Relaxed crystal structures

AgHgAsS3 (Cc), relaxed in PBE:
{"group": "Cc", "cell": {"a": 6.783, "b": 11.492, "c": 7.915, "beta": 113.34}, "sites": [["Ag", "4a", 0, 0.0243, 0], ["Hg", "4a", 0.0301, 0.3102, 0.5391], ["As", "4a", 0.0223, 0.3601, 0.0409], ["S", "4a", 0.3874, 0.3806, 0.1877], ["S", "4a", 0.4169, 0.0152, 0.165], ["S", "4a", 0.4599, 0.2799, 0.7263]]}

HgGa2S4 (I-4), relaxed in PBE:
{"group": "I-4", "cell": {"a": 5.647, "c": 10.403}, "sites": [["Hg", "2a", 0, 0, 0], ["Ga", "2b", 0, 0, 0.5], ["Ga", "2c", 0, 0.5, 0.25], ["S", "8g", 0.2687, 0.2729, 0.1362]]}

SrHgSiS4 (Ama2), relaxed in PBE:
{"group": "Ama2", "cell": {"a": 10.488, "b": 10.357, "c": 6.427}, "sites": [["Sr", "4a", 0, 0, 0], ["Hg", "4b", 0.25, 0.1649, 0.4454], ["Si", "4b", 0.25, 0.2825, 0.9876], ["S", "8c", 0.0852, 0.2738, 0.1866], ["S", "4b", 0.25, 0.1015, 0.8144], ["S", "4b", 0.25, 0.4303, 0.7582]]}

HgSi2S5 (I-4), relaxed in PBE:
{"group": "I-4", "cell": {"a": 9.275, "c": 16.883}, "sites": [["Hg", "4f", 0.5, 0, 0.1383], ["Si", "8g", 0.1625, 0.0847, 0.0704], ["S", "8g", 0.3226, 0.1819, 0.1432], ["S", "8g", 0.2628, 0.9219, -0.0019], ["S", "4e", 0, 0, 0.1485]]}

CsHg2AlS4 (I-42d), relaxed in PBE:
{"group": "I-42d", "cell": {"a": 11.014, "c": 8.929}, "sites": [["Al", "4a", 0, 0, 0], ["Cs", "4b", 0, 0, 0.5], ["Hg", "8d", 0.1592, 0.25, 0.125], ["S", "16e", 0.169, 0.0364, 0.1414]]}

HgSiS3 (F222), relaxed in PBE:
{"group": "F222", "cell": {"a": 9.771, "b": 8.688, "c": 18.587}, "sites": [["Hg", "8h", 0.25, 0.25, 0.1351], ["Si", "8g", 0, 0, 0.0756], ["S", "8f", 0, 0.1902, 0], ["S", "16k", 0.1805, -0.0082, 0.141]]}

HgSi2S5 (P-4), relaxed in PBE:
{"group": "P-4", "cell": {"a": 9.232, "c": 9.036}, "sites": [["Hg", "2g", 0.5, 0, 0.263], ["Si", "4h", 0.1632, 0.0857, 0.1313], ["S", "4h", 0.3229, 0.1837, 0.2683], ["S", "4h", 0.2645, 0.9222, -0.0035], ["S", "2e", 0, 0, 0.2768]]}
